Relaxed structures from a DFT study of Mg on Al's site next to interstitial H in AlN (P63mc)

They can include metastable forms and reference structures, such as a clean host or a free molecule. Learned potentials proposed many of the starting structures, and made any amorphous part.

A periodic cell (Al149HMgN150, charge +1, net moment 1 μB), relaxed in HSEsol:
301
Lattice="15.4668 0 0 -7.7334 13.3947 0 0 0 14.8366" pbc="T T T"
Al 0.001 1.787 0
Al 3.093 1.786 0.001
Al 6.186 1.78 0.005
Al 9.28 1.777 0.005
Al 12.375 1.783 0.002
Al -1.543 4.464 0
Al 1.546 4.465 0.001
Al 4.636 4.463 0.007
Al 7.735 4.452 0.018
Al 10.832 4.456 0.008
Al -3.084 7.149 0.001
Al 0.001 7.145 -0.001
Al 3.088 7.147 0.005
Al 9.284 7.147 0.008
Al 6.176 7.152 0.018
Al -4.631 9.829 0.001
Al 1.544 9.824 0
Al 4.632 9.828 0.005
Al 7.727 9.833 0.008
Al -6.186 12.506 0
Al -3.093 12.503 -0.001
Al -0.001 12.5 0
Al 3.091 12.501 0.001
Al 6.185 12.505 0.002
N 0 1.787 1.889
N 3.093 1.787 1.89
N 6.187 1.785 1.892
N 9.279 1.784 1.891
N 12.373 1.786 1.89
N -1.546 4.465 1.888
N 1.547 4.465 1.89
N 4.639 4.465 1.893
N 7.733 4.468 1.904
N 10.828 4.467 1.893
N -3.095 7.143 1.889
N -0.001 7.144 1.888
N 3.092 7.145 1.892
N 6.189 7.143 1.904
N 9.28 7.144 1.896
N -4.642 9.822 1.889
N -1.548 9.822 1.888
N 1.545 9.823 1.889
N 4.637 9.824 1.891
N 7.735 9.824 1.893
N -6.187 12.503 1.888
N -3.094 12.501 1.888
N -0.001 12.501 1.889
N 3.092 12.501 1.889
N 6.186 12.502 1.89
Al 1.546 0.894 2.472
Al 4.638 0.891 2.472
Al 7.733 0.889 2.473
Al 10.828 0.891 2.473
Al 13.921 0.894 2.471
Al 0 3.572 2.472
Al 3.09 3.571 2.474
Al 6.181 3.568 2.474
Al 9.285 3.566 2.472
Al 12.378 3.57 2.472
Al -1.545 6.25 2.471
Al 4.633 6.249 2.474
Al 1.544 6.251 2.472
Al 7.737 6.253 2.488
Al 10.83 6.251 2.478
Al -3.092 8.931 2.471
Al -0.002 8.93 2.471
Al 3.09 8.932 2.473
Al 6.184 8.938 2.472
Al 9.281 8.933 2.478
Al -4.641 11.612 2.471
Al -1.548 11.608 2.471
Al 1.545 11.608 2.472
Al 4.638 11.611 2.473
Al 7.734 11.615 2.472
N 1.546 0.894 4.362
N 4.638 0.891 4.361
N 7.733 0.891 4.362
N 10.827 0.892 4.361
N 13.921 0.894 4.36
N 0 3.572 4.362
N 3.093 3.572 4.364
N 6.182 3.568 4.363
N 9.284 3.567 4.36
N 12.375 3.571 4.361
N 4.634 6.25 4.363
N -1.547 6.25 4.36
N 1.544 6.25 4.361
N 7.738 6.254 4.39
N 10.828 6.251 4.369
N -3.095 8.929 4.361
N -0.002 8.93 4.361
N 3.091 8.931 4.362
N 6.184 8.937 4.36
N 9.28 8.931 4.369
N -4.641 11.609 4.36
N -1.548 11.608 4.361
N 1.545 11.608 4.361
N 4.639 11.611 4.361
N 7.733 11.612 4.361
Al 0 1.786 4.943
Al 3.092 1.785 4.943
Al 6.185 1.778 4.94
Al 9.282 1.779 4.943
Al 12.375 1.784 4.942
Al 7.735 4.447 4.926
Al -1.545 4.465 4.944
Al 1.545 4.465 4.943
Al 4.636 4.463 4.942
Al 10.831 4.46 4.941
Al -3.088 7.145 4.944
Al -0.002 7.145 4.943
Al 3.085 7.147 4.94
Al 6.171 7.155 4.926
Al -4.637 9.828 4.944
Al -1.547 9.823 4.944
Al 1.543 9.824 4.943
Al 4.634 9.828 4.943
Al 7.731 9.83 4.941
Al -6.187 12.504 4.944
Al -3.094 12.5 4.943
Al -0.002 12.499 4.943
Al 3.091 12.501 4.943
Al 6.185 12.504 4.942
Al 9.296 7.154 4.95
N 0 1.787 6.833
N 3.094 1.787 6.834
N 6.186 1.777 6.832
N 9.279 1.781 6.834
N 12.373 1.782 6.831
N 7.734 4.449 6.819
N -1.546 4.465 6.835
N 1.548 4.466 6.834
N 4.643 4.467 6.839
N 10.828 4.455 6.829
N -3.087 7.145 6.833
N -0.001 7.145 6.832
N 3.085 7.149 6.832
N 6.173 7.153 6.819
N -4.636 9.828 6.833
N -1.549 9.822 6.835
N 1.543 9.823 6.834
N 4.635 9.826 6.834
N 7.725 9.83 6.829
N -6.187 12.503 6.835
N -3.093 12.501 6.832
N -0.002 12.499 6.834
N 3.09 12.5 6.832
N 6.183 12.504 6.831
N 9.295 7.153 6.869
Al 7.734 6.252 7.266
Al 1.546 0.895 7.416
Al 4.636 0.888 7.413
Al 7.734 0.886 7.414
Al 10.83 0.889 7.413
Al 13.921 0.894 7.414
Al 0 3.571 7.416
Al 3.09 3.57 7.415
Al 6.182 3.552 7.399
Al 9.288 3.562 7.408
Al 12.38 3.564 7.416
Al -1.542 6.25 7.419
Al 10.856 6.233 7.424
Al 1.54 6.25 7.413
Al 4.62 6.258 7.399
Al -3.094 8.93 7.419
Al -0.003 8.93 7.416
Al 3.087 8.935 7.414
Al 6.181 8.942 7.408
Al 9.279 8.965 7.424
Al -4.639 11.614 7.419
Al -1.549 11.607 7.416
Al 1.544 11.608 7.415
Al 4.637 11.614 7.413
Al 7.729 11.619 7.416
H 6.649 5.626 8.925
N 7.506 6.12 9.219
N 1.547 0.898 9.306
N 4.637 0.893 9.305
N 7.733 0.892 9.308
N 10.832 0.886 9.305
N 13.923 0.895 9.305
N 12.392 3.546 9.306
N 0.004 3.571 9.306
N 3.092 3.572 9.307
N 6.184 3.564 9.306
N 9.299 3.552 9.308
N -1.531 6.248 9.308
N 1.545 6.249 9.305
N 10.907 6.178 9.299
N 4.632 6.253 9.306
N -3.1 8.927 9.311
N -0.002 8.93 9.307
N 3.092 8.931 9.308
N 6.178 8.957 9.308
N 9.256 9.037 9.299
N -4.635 11.624 9.308
N -1.548 11.608 9.307
N 1.545 11.608 9.306
N 4.636 11.618 9.305
N 7.72 11.639 9.306
Mg 9.23 7.115 9.752
Al 0 1.787 9.888
Al 3.09 1.784 9.889
Al 6.178 1.767 9.888
Al 9.291 1.76 9.891
Al 12.381 1.774 9.891
Al 7.761 4.334 9.943
Al 10.861 4.435 9.891
Al -1.541 4.462 9.886
Al 1.543 4.464 9.889
Al 4.622 4.455 9.901
Al -3.083 7.135 9.885
Al 0.002 7.145 9.889
Al 3.072 7.147 9.888
Al 6.087 7.234 9.943
Al -4.643 9.837 9.885
Al -1.55 9.821 9.888
Al 1.54 9.824 9.889
Al 4.622 9.846 9.891
Al 7.724 9.868 9.891
Al -6.187 12.509 9.886
Al -3.092 12.503 9.889
Al -0.002 12.496 9.889
Al 3.089 12.5 9.889
Al 6.179 12.515 9.891
N 0 1.787 11.78
N 3.095 1.788 11.78
N 6.187 1.785 11.778
N 9.28 1.783 11.782
N 12.373 1.78 11.782
N 10.832 4.448 11.786
N -1.545 4.464 11.78
N 1.549 4.466 11.78
N 4.643 4.467 11.786
N 7.737 4.453 11.797
N -3.085 7.144 11.781
N 0.004 7.146 11.78
N 3.093 7.145 11.778
N 6.178 7.154 11.797
N -4.636 9.831 11.781
N -1.547 9.823 11.779
N 1.545 9.823 11.779
N 4.637 9.825 11.782
N 7.721 9.836 11.786
N -6.187 12.504 11.78
N -3.09 12.505 11.78
N -0.001 12.501 11.779
N 3.09 12.5 11.78
N 6.181 12.506 11.782
N 9.272 7.139 11.952
Al 1.547 0.896 12.362
Al 4.638 0.892 12.365
Al 7.733 0.887 12.365
Al 10.829 0.888 12.366
Al 13.922 0.894 12.366
Al 0.002 3.571 12.362
Al 3.088 3.57 12.367
Al 6.174 3.556 12.379
Al 9.296 3.556 12.385
Al 12.386 3.559 12.366
Al -1.535 6.249 12.362
Al 4.62 6.249 12.379
Al 7.672 6.216 12.397
Al 10.882 6.217 12.368
Al 1.544 6.251 12.365
Al -3.09 8.932 12.361
Al -0.001 8.931 12.362
Al 3.088 8.933 12.365
Al 6.181 8.952 12.385
Al 9.278 8.995 12.368
Al -4.636 11.62 12.362
Al -1.546 11.608 12.362
Al 1.544 11.608 12.363
Al 4.636 11.614 12.366
Al 7.728 11.627 12.366
N 1.548 0.895 14.252
N 4.64 0.895 14.253
N 7.732 0.893 14.254
N 10.827 0.893 14.254
N 13.921 0.894 14.254
N 0.002 3.573 14.252
N 3.095 3.573 14.254
N 6.188 3.573 14.261
N 9.28 3.57 14.266
N 12.375 3.571 14.255
N 7.731 6.25 14.269
N 10.825 6.249 14.257
N -1.546 6.25 14.252
N 1.548 6.251 14.253
N 4.641 6.252 14.261
N -3.094 8.93 14.252
N -0.001 8.93 14.252
N 3.092 8.93 14.254
N 6.185 8.932 14.266
N 9.278 8.93 14.257
N -4.641 11.61 14.252
N -1.548 11.609 14.252
N 1.546 11.609 14.253
N 4.639 11.61 14.254
N 7.733 11.612 14.255
Al -1.545 9.824 14.835

A periodic cell (Al149HMgN150), relaxed in HSEsol:
301
Lattice="15.4668 0 0 -7.7334 13.3947 0 0 0 14.8366" pbc="T T T"
Al 0 1.787 -0.001
Al 3.092 1.785 0.001
Al 6.185 1.781 0.005
Al 9.28 1.781 0.004
Al 12.374 1.785 0
Al 1.545 4.465 0.001
Al 4.636 4.463 0.008
Al 7.73 4.459 0.018
Al 10.832 4.464 0.005
Al 3.088 7.146 0.005
Al 6.18 7.145 0.018
Al 1.543 9.823 0
Al 4.635 9.826 0.004
Al 7.735 9.828 0.005
Al -0.002 12.499 0
Al 3.091 12.501 0.001
Al 6.186 12.503 0
N 0 1.787 1.89
N 3.093 1.787 1.891
N 6.186 1.783 1.894
N 9.279 1.781 1.892
N 12.373 1.784 1.89
N -1.545 4.464 1.887
N 1.547 4.465 1.891
N 4.638 4.464 1.896
N 7.732 4.461 1.907
N 10.829 4.461 1.894
N -3.09 7.145 1.888
N 0 7.145 1.888
N 3.09 7.145 1.894
N 6.182 7.145 1.907
N 9.279 7.144 1.886
N -4.638 9.826 1.888
N -1.546 9.824 1.886
N 1.545 9.823 1.89
N 4.635 9.825 1.892
N 7.731 9.827 1.894
N -6.187 12.504 1.887
N -3.093 12.502 1.888
N -0.001 12.501 1.89
N 3.092 12.501 1.891
N 6.185 12.503 1.89
Al 1.546 0.893 2.472
Al 4.638 0.891 2.473
Al 7.733 0.89 2.474
Al 10.828 0.892 2.473
Al 13.921 0.894 2.471
Al -0.001 3.572 2.472
Al 3.091 3.571 2.475
Al 6.183 3.568 2.475
Al 9.284 3.567 2.47
Al 12.377 3.571 2.47
Al -1.546 6.25 2.468
Al 1.543 6.251 2.473
Al 4.634 6.25 2.475
Al 7.737 6.253 2.473
Al 10.828 6.252 2.463
Al -3.092 8.931 2.466
Al -0.002 8.93 2.47
Al 3.09 8.932 2.474
Al 6.184 8.937 2.47
Al 9.281 8.931 2.463
Al -4.64 11.61 2.468
Al -1.548 11.608 2.47
Al 1.545 11.608 2.472
Al 4.639 11.611 2.473
Al 7.734 11.613 2.47
N 1.547 0.895 4.363
N 4.639 0.892 4.363
N 7.734 0.891 4.364
N 10.828 0.892 4.362
N 13.921 0.894 4.361
N 0.001 3.572 4.363
N 3.093 3.572 4.366
N 6.182 3.568 4.365
N 9.284 3.565 4.357
N 12.378 3.57 4.358
N -1.543 6.249 4.357
N 4.634 6.25 4.365
N 1.545 6.251 4.363
N 7.738 6.254 4.377
N 10.831 6.25 4.355
N -3.091 8.932 4.354
N -0.001 8.93 4.361
N 3.092 8.932 4.364
N 6.183 8.937 4.357
N 9.281 8.934 4.355
N -4.64 11.613 4.357
N -1.547 11.609 4.361
N 1.546 11.609 4.363
N 4.639 11.611 4.362
N 7.734 11.615 4.358
Al 0 1.786 4.945
Al 3.093 1.785 4.945
Al 6.186 1.78 4.942
Al 9.282 1.782 4.944
Al 12.375 1.786 4.943
Al -1.546 4.466 4.944
Al 1.545 4.465 4.945
Al 4.638 4.464 4.945
Al 7.737 4.452 4.923
Al 10.831 4.462 4.935
Al -3.088 7.146 4.936
Al -0.002 7.144 4.943
Al 3.087 7.147 4.942
Al 6.177 7.154 4.923
Al 9.297 7.154 4.935
Al -4.636 9.827 4.936
Al -1.548 9.822 4.944
Al 1.544 9.823 4.945
Al 4.637 9.827 4.944
Al 7.733 9.829 4.935
Al -6.186 12.503 4.944
Al -3.094 12.5 4.943
Al -0.001 12.499 4.945
Al 3.093 12.502 4.944
Al 6.187 12.504 4.943
N 0.001 1.787 6.835
N 3.095 1.788 6.836
N 6.188 1.779 6.834
N 9.28 1.782 6.836
N 12.374 1.783 6.832
N -1.545 4.465 6.834
N 1.549 4.466 6.836
N 4.645 4.468 6.841
N 7.737 4.455 6.815
N 10.829 4.454 6.817
N -3.082 7.148 6.818
N 0.002 7.145 6.833
N 3.088 7.149 6.834
N 6.18 7.153 6.815
N 9.301 7.156 6.839
N -4.631 9.831 6.818
N -1.546 9.824 6.834
N 1.545 9.824 6.836
N 4.636 9.825 6.836
N 7.725 9.831 6.817
N -6.186 12.503 6.834
N -3.092 12.503 6.833
N -0.001 12.5 6.836
N 3.091 12.501 6.834
N 6.184 12.505 6.832
Al 7.751 6.262 7.277
Al 1.547 0.893 7.418
Al 4.638 0.889 7.417
Al 7.736 0.888 7.417
Al 10.83 0.891 7.415
Al 13.921 0.894 7.417
Al 0 3.572 7.418
Al 3.093 3.572 7.418
Al 6.189 3.558 7.403
Al 9.29 3.569 7.409
Al 12.376 3.569 7.417
Al 10.856 6.238 7.42
Al -1.546 6.253 7.419
Al 1.542 6.252 7.417
Al 4.628 6.261 7.403
Al -3.096 8.929 7.415
Al -0.003 8.93 7.417
Al 3.09 8.935 7.417
Al 6.188 8.94 7.409
Al 9.283 8.962 7.42
Al -4.638 11.609 7.419
Al -1.549 11.607 7.417
Al 1.546 11.609 7.417
Al 4.64 11.613 7.415
Al 7.732 11.613 7.417
H 6.658 5.63 8.903
N 7.511 6.123 9.211
N 1.548 0.898 9.308
N 4.64 0.894 9.307
N 7.734 0.892 9.31
N 10.832 0.886 9.307
N 13.922 0.895 9.307
N 12.391 3.547 9.306
N 0.005 3.571 9.308
N 3.094 3.573 9.31
N 6.189 3.567 9.309
N 9.298 3.556 9.307
N 10.914 6.179 9.266
N -1.529 6.25 9.308
N 1.547 6.25 9.307
N 4.636 6.256 9.309
N -3.099 8.927 9.305
N -0.001 8.931 9.308
N 3.093 8.932 9.31
N 6.181 8.954 9.307
N 9.261 9.042 9.266
N -4.632 11.625 9.308
N -1.547 11.608 9.308
N 1.546 11.609 9.308
N 4.636 11.617 9.307
N 7.72 11.637 9.306
Al 0 1.787 9.89
Al 3.092 1.784 9.891
Al 6.181 1.773 9.892
Al 9.292 1.768 9.893
Al 12.38 1.778 9.893
Al -1.544 4.464 9.887
Al 1.544 4.465 9.891
Al 4.628 4.458 9.904
Al 10.858 4.456 9.89
Al -3.096 7.128 9.882
Al 0 7.145 9.892
Al 3.079 7.147 9.892
Mg 9.269 7.138 9.858
Al -4.655 9.829 9.882
Al -1.555 9.818 9.888
Al 1.541 9.824 9.891
Al 4.63 9.842 9.893
Al 7.741 9.855 9.89
Al -6.186 12.505 9.887
Al -3.093 12.502 9.892
Al -0.002 12.497 9.891
Al 3.091 12.501 9.892
Al 6.183 12.512 9.893
Al 7.767 4.355 9.952
Al 6.107 7.229 9.952
N 0 1.787 11.781
N 3.094 1.788 11.782
N 6.186 1.787 11.782
N 9.28 1.784 11.784
N 12.373 1.782 11.784
N -1.546 4.464 11.78
N 1.548 4.466 11.782
N 4.641 4.466 11.789
N 7.735 4.457 11.805
N 10.829 4.456 11.786
N -3.098 7.14 11.78
N 0 7.144 11.782
N 3.093 7.144 11.782
N 6.18 7.15 11.805
N -4.646 9.821 11.78
N -1.55 9.821 11.78
N 1.545 9.822 11.781
N 4.638 9.824 11.784
N 7.726 9.83 11.786
N -6.188 12.504 11.78
N -3.094 12.503 11.782
N -0.002 12.501 11.781
N 3.091 12.501 11.782
N 6.183 12.504 11.784
N 9.255 7.13 11.883
Al 1.546 0.893 12.362
Al 4.638 0.89 12.366
Al 7.733 0.89 12.366
Al 10.828 0.891 12.366
Al 13.921 0.894 12.366
Al -0.001 3.572 12.362
Al 3.09 3.57 12.368
Al 6.181 3.565 12.382
Al 9.294 3.566 12.384
Al 12.376 3.57 12.365
Al 4.631 6.25 12.382
Al -1.552 6.251 12.36
Al 1.543 6.251 12.366
Al 7.733 6.251 12.405
Al 10.813 6.252 12.367
Al -3.102 8.925 12.356
Al -0.005 8.929 12.362
Al 3.09 8.931 12.366
Al 6.189 8.945 12.384
Al 9.273 8.918 12.367
Al -4.643 11.604 12.36
Al -1.55 11.606 12.362
Al 1.544 11.608 12.364
Al 4.639 11.612 12.366
Al 7.733 11.612 12.365
N 1.547 0.895 14.253
N 4.639 0.893 14.255
N 7.732 0.892 14.255
N 10.826 0.892 14.256
N 13.921 0.894 14.255
N 0.001 3.572 14.253
N 3.093 3.572 14.257
N 6.183 3.568 14.266
N 9.279 3.569 14.268
N 12.376 3.569 14.256
N -1.545 6.25 14.252
N 7.714 6.24 14.288
N 10.834 6.243 14.267
N 1.546 6.251 14.255
N 4.635 6.251 14.266
N -3.095 8.929 14.251
N -0.001 8.93 14.252
N 3.091 8.93 14.255
N 6.184 8.931 14.268
N 9.276 8.94 14.267
N -4.641 11.611 14.252
N -1.547 11.608 14.252
N 1.545 11.608 14.254
N 4.638 11.609 14.256
N 7.731 11.613 14.256
Al -1.546 4.465 14.834
Al -3.093 7.143 14.833
Al -0.002 7.144 14.834
Al 9.279 7.144 14.82
Al -4.641 9.824 14.833
Al -1.55 9.821 14.832
Al -6.187 12.503 14.834
Al -3.095 12.5 14.834

A periodic cell (Al149HMgN150, charge -2), relaxed in HSEsol:
301
Lattice="15.4668 0 0 -7.7334 13.3947 0 0 0 14.8366" pbc="T T T"
Al 0 1.785 0.002
Al 3.094 1.789 0.003
Al 9.265 1.764 0.003
Al 12.372 1.789 0.003
Al -1.55 4.464 0.003
Al 1.548 4.463 0.002
Al 4.639 4.465 -0.001
Al 7.732 4.46 0.001
Al 10.824 4.466 0
Al 6.181 7.147 0.001
Al 9.283 7.147 0.001
Al -3.083 7.167 0.003
Al 3.075 7.167 0.001
Al 4.611 9.826 0.001
Al 7.732 9.823 -0.001
Al -1.431 9.876 0.049
Al 1.415 9.898 0.04
Al 0.011 12.374 0.049
Al -6.19 12.498 0.003
Al 6.188 12.5 0.002
H -0.005 10.719 0.636
N -3.206 12.566 1.845
N -0.003 1.787 1.892
N 3.079 1.809 1.892
N 6.182 1.798 1.893
N 9.299 1.822 1.893
N 12.377 1.788 1.894
N -1.547 4.46 1.894
N 1.546 4.462 1.893
N 4.639 4.468 1.891
N 7.731 4.471 1.894
N 10.826 4.465 1.89
N -3.116 7.108 1.893
N 0.014 7.116 1.888
N 3.1 7.135 1.896
N 6.186 7.144 1.893
N 9.273 7.142 1.894
N -1.578 9.659 1.905
N -4.653 9.82 1.893
N 4.65 9.82 1.896
N 7.729 9.821 1.891
N -6.215 12.502 1.892
N 3.124 12.502 1.888
N 6.189 12.502 1.893
N 0.126 12.61 1.905
N 1.582 9.802 1.954
Al 1.548 0.891 2.467
Al 4.629 0.89 2.462
Al 7.751 0.919 2.476
Al 10.821 0.89 2.465
Al 13.919 0.892 2.471
Al 0 3.572 2.471
Al 3.092 3.577 2.474
Al 6.184 3.571 2.47
Al 9.283 3.582 2.473
Al 12.371 3.573 2.471
Al 1.551 6.248 2.472
Al 4.641 6.249 2.471
Al 10.819 6.243 2.473
Al -1.548 6.256 2.465
Al 7.73 6.252 2.474
Al -3.108 8.901 2.476
Al -0.007 8.919 2.477
Al 3.106 8.922 2.482
Al 6.188 8.929 2.471
Al 9.279 8.932 2.47
Al -4.644 11.619 2.462
Mg -1.532 11.6 2.451
Al 1.552 11.619 2.476
Al 4.644 11.606 2.472
Al 7.727 11.606 2.474
N 1.544 0.894 4.363
N 4.635 0.9 4.365
N 7.736 0.915 4.379
N 10.828 0.896 4.363
N 13.92 0.893 4.364
N -0.001 3.571 4.364
N 3.093 3.576 4.367
N 6.185 3.578 4.365
N 9.28 3.58 4.367
N 12.371 3.573 4.364
N -1.549 6.247 4.363
N 1.55 6.245 4.367
N 4.643 6.249 4.365
N 10.819 6.246 4.367
N 7.731 6.252 4.367
N -3.112 8.916 4.379
N 0.004 8.916 4.38
N 3.109 8.92 4.379
N 6.19 8.927 4.365
N 9.274 8.927 4.365
N -4.649 11.609 4.365
N 1.56 11.611 4.38
N 4.646 11.607 4.367
N 7.73 11.606 4.367
N -1.549 11.61 4.501
Al 0 1.785 4.942
Al 3.094 1.785 4.94
Al 6.184 1.786 4.941
Al 9.28 1.791 4.944
Al 12.372 1.786 4.941
Al -1.548 4.465 4.941
Al 1.546 4.464 4.944
Al 4.64 4.465 4.946
Al 7.731 4.465 4.946
Al 10.825 4.465 4.948
Al -3.098 7.141 4.944
Al 0 7.141 4.943
Al 3.095 7.14 4.946
Al 6.186 7.144 4.947
Al 9.279 7.145 4.946
Al -4.642 9.825 4.941
Al -1.552 9.824 4.937
Al 1.548 9.822 4.929
Al 4.644 9.822 4.946
Al 7.733 9.822 4.946
Al -6.186 12.5 4.94
Al -3.09 12.499 4.946
Al -0.004 12.505 4.937
Al 3.095 12.502 4.943
Al 6.187 12.502 4.944
N -0.002 1.787 6.834
N 3.087 1.791 6.833
N 6.183 1.792 6.835
N 9.285 1.795 6.835
N 12.376 1.788 6.833
N -1.548 4.461 6.833
N 1.545 4.462 6.835
N 4.639 4.467 6.838
N 7.732 4.467 6.839
N 10.826 4.465 6.839
N -3.099 7.134 6.835
N 0.001 7.132 6.835
N 3.096 7.139 6.836
N 6.186 7.144 6.839
N 9.277 7.143 6.839
N -4.648 9.822 6.835
N -1.551 9.801 6.843
N 1.55 9.82 6.829
N 4.645 9.823 6.836
N 7.731 9.822 6.838
N -6.195 12.504 6.833
N -3.116 12.514 6.847
N 0.016 12.515 6.843
N 3.104 12.506 6.835
N 6.188 12.504 6.835
Al 1.545 0.893 7.413
Al 4.636 0.897 7.413
Al 7.735 0.897 7.409
Al 10.827 0.896 7.412
Al 13.919 0.894 7.416
Al -0.002 3.572 7.416
Al 3.092 3.572 7.417
Al 6.185 3.571 7.419
Al 9.279 3.573 7.421
Al 12.373 3.572 7.417
Al -1.55 6.249 7.412
Al 1.548 6.248 7.414
Al 4.639 6.251 7.422
Al 7.732 6.251 7.421
Al 10.825 6.25 7.421
Al -3.097 8.926 7.409
Al -0.001 8.926 7.403
Al 3.093 8.929 7.408
Al 6.186 8.93 7.422
Al 9.279 8.93 7.419
Al -4.646 11.609 7.413
Al -1.547 11.609 7.363
Al 1.549 11.61 7.403
Al 4.643 11.608 7.414
Al 7.732 11.609 7.417
N 1.544 0.894 9.304
N 4.637 0.903 9.301
N 7.733 0.901 9.297
N 10.827 0.9 9.299
N 13.919 0.894 9.306
N -0.002 3.572 9.306
N 3.092 3.574 9.307
N 6.185 3.576 9.309
N 9.278 3.574 9.311
N 12.372 3.572 9.308
N -1.553 6.246 9.299
N 1.551 6.247 9.301
N 4.639 6.252 9.313
N 7.731 6.252 9.312
N 10.824 6.25 9.311
N -3.101 8.925 9.297
N 0.002 8.924 9.291
N 3.097 8.927 9.296
N 6.185 8.929 9.313
N 9.276 8.928 9.309
N -4.651 11.605 9.301
N -1.551 11.611 9.27
N 1.552 11.61 9.291
N 4.645 11.606 9.301
N 7.731 11.608 9.307
Al -0.001 1.786 9.891
Al 3.092 1.787 9.888
Al 6.188 1.785 9.89
Al 9.276 1.783 9.892
Al 12.371 1.786 9.891
Al -1.549 4.466 9.891
Al 1.546 4.466 9.891
Al 4.639 4.465 9.895
Al 7.732 4.465 9.895
Al 10.825 4.465 9.895
Al -3.094 7.148 9.892
Al -0.002 7.139 9.873
Al 3.09 7.149 9.895
Al 6.185 7.145 9.897
Al 9.279 7.145 9.895
Al -4.638 9.821 9.89
Al -1.548 9.828 9.864
Al 1.546 9.823 9.872
Al 4.633 9.822 9.895
Al 7.732 9.823 9.895
Al -6.188 12.501 9.888
Al -3.095 12.502 9.862
Al -0.006 12.5 9.864
Al 3.096 12.505 9.873
Al 6.185 12.501 9.891
N -0.002 7.123 11.747
N -1.547 9.826 11.744
N 1.545 9.823 11.746
N -3.11 12.511 11.741
N -0.004 12.499 11.744
N 3.11 12.513 11.747
N -0.002 1.787 11.78
N 3.087 1.79 11.774
N 6.189 1.785 11.775
N 9.277 1.783 11.779
N 12.374 1.789 11.779
N -1.549 4.462 11.779
N 1.546 4.463 11.778
N 4.639 4.467 11.784
N 7.731 4.466 11.783
N 10.824 4.466 11.784
N -3.093 7.147 11.779
N 6.184 7.145 11.785
N 9.278 7.144 11.783
N 3.089 7.151 11.784
N -4.639 9.82 11.775
N 4.631 9.822 11.784
N 7.731 9.822 11.784
N -6.194 12.504 11.774
N 6.188 12.503 11.778
Al -0.003 8.918 12.329
Al -1.561 11.617 12.345
Al 1.555 11.616 12.329
Al 1.547 0.892 12.365
Al 4.639 0.891 12.354
Al 7.73 0.871 12.38
Al 10.824 0.89 12.364
Al 13.918 0.893 12.365
Al -0.001 3.573 12.365
Al 3.092 3.571 12.366
Al 6.186 3.565 12.37
Al 9.277 3.565 12.369
Al 12.372 3.572 12.367
Al -1.546 6.254 12.364
Al 1.541 6.253 12.363
Al 4.632 6.256 12.37
Al 7.732 6.251 12.369
Al 10.83 6.256 12.369
Al -3.076 8.943 12.38
Al 3.068 8.944 12.391
Al 6.178 8.933 12.37
Al 9.285 8.933 12.37
Al -4.639 11.61 12.354
Al 4.635 11.612 12.363
Al 7.732 11.61 12.366
N 4.627 0.916 14.233
N 1.551 6.234 14.25
N 0.005 8.84 14.169
N -4.668 11.608 14.234
N 1.626 11.649 14.168
N 4.656 11.612 14.25
N -1.626 11.654 14.191
N 1.543 0.894 14.255
N 7.732 0.862 14.255
N 10.837 0.905 14.252
N 13.921 0.895 14.255
N -0.001 3.57 14.255
N 3.091 3.575 14.252
N 6.186 3.569 14.257
N 9.277 3.568 14.255
N 12.372 3.572 14.255
N -1.553 6.235 14.252
N 4.632 6.257 14.258
N 7.731 6.252 14.258
N 10.828 6.254 14.255
N -3.068 8.945 14.255
N 6.177 8.933 14.258
N 9.282 8.931 14.257
N 3.053 8.953 14.275
N 7.729 11.609 14.252
Al 6.196 1.759 14.835
Al 0 7.131 14.829
Al -4.613 9.827 14.835
Al -3.123 12.518 14.831
Al 3.104 12.508 14.829
